Relaxed surfaces of Co5Ir2 (C2/m)

Miller indices refer to the conventional cell with roughly a = 8.1 Å, b = 3.6 Å, c = 5.8 Å, beta = 98.1°. A slab's termination, or an adsorbate's site, needn't be the most stable one. Unless it was free, the lattice is the bulk crystal's, which may come from another functional.

A (31-1) slab (25 Co and 10 Ir atoms, net moment 49.9 μB), relaxed in RPBE:
35
Lattice="6.859 0 0 -3.4111 5.9544 0 0 0 22.8298" pbc="T T F"
Co 0.021 0.023 7.233
Co 2.457 0.836 7.234
Ir 4.901 1.678 7.198
Co 0.504 2.54 7.232
Co 2.938 3.407 7.215
Ir -1.45 4.271 7.195
Co 0.977 5.096 7.225
Co 3.922 0.568 9.268
Co -0.485 1.423 9.272
Ir 1.963 2.248 9.294
Co 4.442 3.112 9.28
Co -0.005 3.983 9.254
Ir 2.472 4.851 9.292
Co -1.935 5.676 9.264
Co 5.399 0.295 11.411
Co 0.997 1.144 11.415
Co 3.454 1.992 11.419
Ir -0.959 2.818 11.417
Co 1.503 3.692 11.434
Co 3.939 4.55 11.396
Ir -0.458 5.424 11.413
Ir 0.03 0.039 13.536
Ir 2.969 3.391 13.538
Co 2.478 0.864 13.557
Co 4.93 1.719 13.561
Co 0.518 2.565 13.566
Co -1.412 4.259 13.576
Co 0.999 5.13 13.55
Ir 3.952 0.609 15.631
Co -0.464 1.451 15.596
Co 1.972 2.264 15.596
Co 4.464 3.145 15.605
Ir 0.032 3.971 15.635
Co 2.503 4.835 15.615
Co -1.921 5.702 15.598

A (31-1) slab with Cl added as an adsorbate (1 Cl, 25 Co and 10 Ir atoms, net moment 50.1 μB), relaxed in RPBE with the first 21 atoms held:
36
Lattice="6.859 0 0 -3.4111 5.9544 0 0 0 22.8298" pbc="T T F"
Ir 4.901 1.678 5.948
Ir -1.45 4.271 5.945
Co 0.021 0.023 5.983
Co 2.457 0.836 5.984
Co 0.504 2.54 5.982
Co 2.938 3.407 5.965
Co 0.977 5.096 5.975
Co 3.922 0.568 8.018
Co -0.485 1.423 8.022
Ir 1.963 2.248 8.044
Co 4.442 3.112 8.03
Co -0.005 3.983 8.004
Ir 2.472 4.851 8.042
Co -1.935 5.676 8.014
Co 3.939 4.55 10.146
Co 5.399 0.295 10.161
Co 0.997 1.144 10.165
Co 3.454 1.992 10.169
Ir -0.959 2.818 10.167
Co 1.503 3.692 10.184
Ir -0.458 5.424 10.163
Ir 0.032 0.04 12.301
Co 2.468 0.867 12.298
Co 4.937 1.716 12.301
Co 0.519 2.551 12.307
Ir 2.971 3.4 12.283
Co -1.42 4.269 12.314
Co 1.013 5.13 12.28
Ir 3.922 0.611 14.341
Co 1.995 2.289 14.323
Co 4.487 3.108 14.323
Ir 0.038 3.968 14.348
Co -0.465 1.47 14.403
Co 2.492 4.796 14.41
Co -1.891 5.681 14.399
Cl -3.369 5.925 16.236

A (31-1) slab with Cl added as an adsorbate (1 Cl, 25 Co and 10 Ir atoms, net moment 50.2 μB), relaxed in RPBE with the first 21 atoms held:
36
Lattice="6.859 0 0 -3.4111 5.9544 0 0 0 22.8298" pbc="T T F"
Ir 4.901 1.678 5.948
Ir -1.45 4.271 5.945
Co 0.021 0.023 5.983
Co 2.457 0.836 5.984
Co 0.504 2.54 5.982
Co 2.938 3.407 5.965
Co 0.977 5.096 5.975
Co 3.922 0.568 8.018
Co -0.485 1.423 8.022
Ir 1.963 2.248 8.044
Co 4.442 3.112 8.03
Co -0.005 3.983 8.004
Ir 2.472 4.851 8.042
Co -1.935 5.676 8.014
Co 3.939 4.55 10.146
Co 5.399 0.295 10.161
Co 0.997 1.144 10.165
Co 3.454 1.992 10.169
Ir -0.959 2.818 10.167
Co 1.503 3.692 10.184
Ir -0.458 5.424 10.163
Ir 0.033 0.035 12.295
Co 2.474 0.869 12.279
Co 4.928 1.719 12.285
Co 0.522 2.562 12.286
Ir 2.977 3.396 12.305
Co -1.423 4.266 12.338
Co 1.007 5.132 12.262
Ir 3.946 0.608 14.337
Co -0.488 1.488 14.307
Co 1.949 2.228 14.312
Ir 0.071 3.963 14.338
Co 4.461 3.126 14.426
Co 2.486 4.852 14.421
Co -1.914 5.716 14.414
Cl 3.929 4.599 16.263

A (31-1) slab with Cl added as an adsorbate (1 Cl, 25 Co and 10 Ir atoms, net moment 49.5 μB), relaxed in RPBE with the first 21 atoms held:
36
Lattice="6.859 0 0 -3.4111 5.9544 0 0 0 22.8298" pbc="T T F"
Ir 4.901 1.678 5.948
Ir -1.45 4.271 5.945
Co 0.021 0.023 5.983
Co 2.457 0.836 5.984
Co 0.504 2.54 5.982
Co 2.938 3.407 5.965
Co 0.977 5.096 5.975
Co 3.922 0.568 8.018
Co -0.485 1.423 8.022
Ir 1.963 2.248 8.044
Co 4.442 3.112 8.03
Co -0.005 3.983 8.004
Ir 2.472 4.851 8.042
Co -1.935 5.676 8.014
Co 3.939 4.55 10.146
Co 5.399 0.295 10.161
Co 0.997 1.144 10.165
Co 3.454 1.992 10.169
Ir -0.959 2.818 10.167
Co 1.503 3.692 10.184
Ir -0.458 5.424 10.163
Ir 0.019 0.045 12.271
Co 2.463 0.877 12.285
Co 4.934 1.725 12.294
Co 0.512 2.572 12.343
Ir 2.966 3.388 12.281
Co -1.405 4.261 12.329
Co 0.987 5.111 12.299
Ir 3.954 0.622 14.333
Co 4.438 3.159 14.322
Co 2.522 4.862 14.339
Co -1.912 5.674 14.304
Co -0.465 1.405 14.382
Co 2.021 2.268 14.379
Ir 0.025 4.012 14.437
Cl 0.555 2.447 16.287

A (31-1) slab (25 Co and 10 Ir atoms, net moment 58.3 μB), relaxed in r2SCAN:
35
Lattice="6.8117 0 0 -3.405 5.9386 0 0 0 22.766" pbc="T T F"
Co 0.027 0.042 7.245
Ir 4.854 1.666 7.221
Co 2.904 3.399 7.225
Ir -1.458 4.258 7.216
Co 2.434 0.816 7.252
Co 0.48 2.537 7.262
Co 0.959 5.077 7.252
Co -0.018 3.967 9.245
Co 3.891 0.543 9.255
Co -0.484 1.416 9.262
Ir 1.954 2.22 9.256
Co 4.414 3.093 9.278
Ir 2.464 4.839 9.259
Co -1.931 5.657 9.252
Co 5.35 0.271 11.375
Co 0.978 1.116 11.383
Co 3.418 1.961 11.391
Ir -0.973 2.783 11.382
Co 1.47 3.653 11.403
Co 3.894 4.518 11.363
Ir -0.476 5.387 11.384
Ir 0.003 0.012 13.51
Co 2.44 0.816 13.504
Co 4.877 1.689 13.511
Co 0.482 2.514 13.514
Ir 2.9 3.331 13.507
Co -1.43 4.204 13.521
Co 0.949 5.078 13.488
Ir 3.914 0.566 15.545
Co -0.478 1.416 15.514
Co 1.93 2.19 15.521
Co 4.404 3.093 15.514
Ir 0.01 3.912 15.55
Co 2.459 4.772 15.541
Co -1.928 5.634 15.504

A (112) slab (25 Co and 10 Ir atoms, net moment 58.5 μB), relaxed in r2SCAN:
35
Lattice="4.462 0 0 2.223 9.0363 0 0 0 22.8135" pbc="T T F"
Ir 2.963 2.564 7.231
Ir 2.953 7.702 7.21
Co 5.204 9.019 7.24
Co 0.723 1.287 7.262
Co 5.186 3.844 7.256
Co 3.009 5.141 7.261
Co 5.19 6.433 7.258
Ir 1.48 5.133 9.246
Co 3.715 1.289 9.266
Co 1.474 2.562 9.269
Co 3.727 3.824 9.268
Co 3.723 6.425 9.273
Co 5.927 7.741 9.271
Ir 3.727 9.031 9.298
Co 0 0 11.407
Co 2.236 1.291 11.397
Ir 4.452 2.566 11.376
Co 2.244 3.861 11.402
Co 4.441 5.175 11.411
Ir 2.233 6.47 11.437
Co 4.449 7.745 11.417
Ir 2.958 0.005 13.515
Co 0.758 1.296 13.543
Co 2.962 2.611 13.541
Co 2.958 5.212 13.545
Co 5.211 6.475 13.545
Co 2.97 7.748 13.548
Ir 5.205 3.903 13.568
Co 1.481 0.017 15.574
Ir 3.732 1.334 15.604
Co 1.495 2.604 15.555
Co 3.676 3.895 15.553
Co 1.499 5.193 15.557
Ir 3.722 6.472 15.583
Co 5.962 7.749 15.552

A (111) slab (40 Co and 16 Ir atoms, net moment 95 μB), relaxed in r2SCAN:
56
Lattice="4.462 0 0 1.4776 13.611 0 0 0 25.5312" pbc="T T F"
Co 1.633 13.511 7.419
Co 2.956 5.47 7.745
Co 3.779 12.313 7.69
Ir 0.739 4.355 8.062
Ir 1.529 11.102 8.051
Co 3.735 9.915 8.435
Co 2.939 3.158 8.46
Co 0.726 1.935 8.763
Co 1.524 8.689 8.814
Ir 2.915 0.698 9.034
Ir 3.728 7.458 9.094
Co 1.479 6.242 9.537
Co 2.214 13.03 9.606
Co 3.713 5.029 9.969
Co 4.443 11.825 9.95
Co 1.457 3.808 10.389
Co 2.253 10.59 10.369
Ir 3.708 2.586 10.795
Ir 4.5 9.4 10.775
Co 1.45 1.35 11.142
Co 2.241 8.146 11.132
Co 3.714 0.105 11.522
Co 4.46 6.91 11.538
Ir 2.2 5.676 11.948
Ir 2.957 12.474 11.969
Co 4.446 4.466 12.369
Co 5.204 11.268 12.368
Co 2.217 3.244 12.776
Co 2.987 10.032 12.756
Co 4.461 2.008 13.164
Co 5.22 8.81 13.162
Ir 2.246 0.802 13.562
Ir 3.004 7.6 13.584
Co 0.743 6.366 13.993
Co 1.489 13.171 14.009
Co 2.962 5.13 14.399
Co 3.753 11.926 14.389
Ir 1.496 10.69 14.736
Ir 0.703 3.876 14.756
Co 3.746 9.468 15.142
Co 2.95 2.686 15.163
Co 0.76 1.451 15.581
Co 1.49 8.247 15.562
Co 2.989 0.246 15.925
Co 3.725 7.034 15.994
Ir 1.475 5.818 16.437
Ir 2.289 12.578 16.497
Co 3.679 4.587 16.717
Co 4.478 11.341 16.769
Co 1.468 3.361 17.096
Co 2.264 10.118 17.071
Ir 3.675 2.174 17.48
Ir 4.464 8.921 17.47
Co 1.424 0.963 17.841
Co 2.248 7.806 17.786
Co 5.048 13.376 18.113

A (20-1) slab (30 Co and 12 Ir atoms, net moment 70.7 μB), relaxed in r2SCAN:
42
Lattice="6.8464 0 0 -1.9346 7.017 0 0 0 24.9497" pbc="T T F"
Co 4.812 6.989 7.472
Co 2.36 0.675 7.84
Co 1.498 4.163 7.809
Co 4.855 1.352 8.276
Co 3.921 4.843 8.292
Ir 0.414 2.06 8.675
Ir -0.5 5.473 8.672
Ir 2.042 6.226 9.083
Ir 2.984 2.71 9.161
Co 5.395 3.375 9.722
Co 4.427 6.887 9.763
Co 1.946 0.526 10.173
Co 0.992 4.057 10.219
Co 4.428 1.211 10.711
Co 3.467 4.743 10.712
Co 0.032 1.899 11.184
Co -0.944 5.4 11.179
Co 2.482 2.576 11.695
Co 1.527 6.078 11.672
Ir 4.891 3.232 12.22
Ir 3.918 6.747 12.252
Ir 1.541 0.42 12.698
Ir 0.568 3.936 12.73
Co 3.932 1.09 13.278
Co 2.977 4.592 13.254
Co -0.444 1.767 13.77
Co -1.419 5.269 13.766
Co 1.992 2.425 14.238
Co 1.03 5.957 14.239
Co 4.467 3.111 14.73
Co 3.512 6.642 14.777
Co 1.031 0.281 15.187
Co 0.063 3.792 15.228
Ir 2.475 4.457 15.789
Ir 3.416 0.942 15.867
Ir 5.959 1.694 16.278
Ir 5.045 5.108 16.275
Co 1.538 2.324 16.658
Co 0.603 5.816 16.674
Co 3.961 3.005 17.141
Co 3.099 6.493 17.11
Co 0.646 0.179 17.478
